Relaxed structures: GaAs/In0.125Al0.25Ga0.625As on GaAs(001)

Each layer is strained to the substrate's lattice, and an alloy is one quasirandom cell.

A superlattice of the two layers (Al7As48Ga37In4), relaxed in r2SCAN:
96
Lattice="7.9917 0 0 0 7.9917 0 0 0 34.2438" pbc="T T T"
Ga 4.013 0.024 0.712
Ga 7.973 0.024 0.702
Ga 7.973 3.98 0.715
Ga 4.013 3.979 0.755
As 1.994 0.004 2.102
As 5.995 0.024 2.141
As 1.988 3.995 2.121
As 6.003 3.975 2.16
Ga 1.994 1.996 3.53
Ga 1.994 5.998 3.525
Ga 5.996 5.999 3.532
Ga 5.997 1.996 3.573
As 0.001 5.997 4.943
As 3.993 5.995 4.939
As 0.01 1.996 4.959
As 3.986 1.997 4.954
Ga 0.003 3.999 6.357
Ga 3.992 3.999 6.357
Ga 0.003 7.989 6.358
Ga 3.992 7.989 6.357
As 5.996 -0.001 7.762
As 1.997 3.998 7.77
As 5.994 3.996 7.766
As 1.995 7.99 7.766
Ga 1.995 1.994 9.175
Ga 5.997 1.994 9.175
Ga 1.995 5.997 9.175
Ga 5.997 5.997 9.175
As 0.001 1.994 10.594
As 3.995 1.987 10.578
As 0.003 5.996 10.589
As 3.994 6.004 10.573
Ga 0.004 3.998 11.998
Ga 3.993 3.998 11.958
Ga 0.004 7.988 12.01
Ga 3.993 7.987 12.002
As 2.022 3.996 13.389
As 5.972 4.005 13.37
As 2.002 7.987 13.431
As 5.991 7.981 13.413
Ga 2.022 2.015 14.821
Ga 5.975 2.017 14.776
Ga 2.021 5.972 14.828
Ga 5.975 5.972 14.818
As 4.025 1.993 16.244
As 7.971 2.086 16.152
As 7.989 5.903 16.19
As 4.003 5.993 16.281
Al 4.023 0.013 17.689
In 7.964 0.014 17.685
Ga 4.017 3.978 17.68
Ga 7.966 3.978 17.671
As 1.992 3.894 19.047
As 2.096 0.105 19.136
As 5.994 3.987 19.148
As 5.898 7.989 19.241
Al 2.01 2.018 20.602
Al 5.981 2.011 20.615
In 2.007 5.971 20.585
Ga 5.979 5.968 20.611
As 0.002 2.002 22.018
As 3.993 2.015 22.038
As 4.079 5.984 22.116
As 7.905 5.993 22.096
Ga 4.009 0.016 23.476
Ga 7.979 0.015 23.474
Ga 4.007 3.984 23.477
Ga 7.978 3.983 23.476
As 1.999 0.002 24.888
As 5.993 0.012 24.907
As 2.009 3.993 24.868
As 5.981 3.983 24.887
Al 2.018 2.011 26.298
Ga 5.979 2.011 26.3
Ga 2.014 5.979 26.295
Ga 5.978 5.979 26.297
As 4.01 1.99 27.735
As 7.985 2.085 27.652
As 7.99 5.913 27.674
As 3.998 5.999 27.753
Al 4.019 0.01 29.178
In 7.968 0.013 29.188
Ga 4.012 3.985 29.159
Ga 7.969 3.986 29.157
As 1.993 3.903 30.535
As 2.101 0.101 30.638
As 5.991 3.993 30.625
As 5.892 7.988 30.731
Al 2.014 2.027 32.09
Al 5.976 2.019 32.095
In 2.013 5.969 32.088
Ga 5.976 5.965 32.099
As 3.995 2.028 33.53
As 7.991 2.009 33.492
As 4.086 5.974 33.621
As 7.9 5.992 33.583
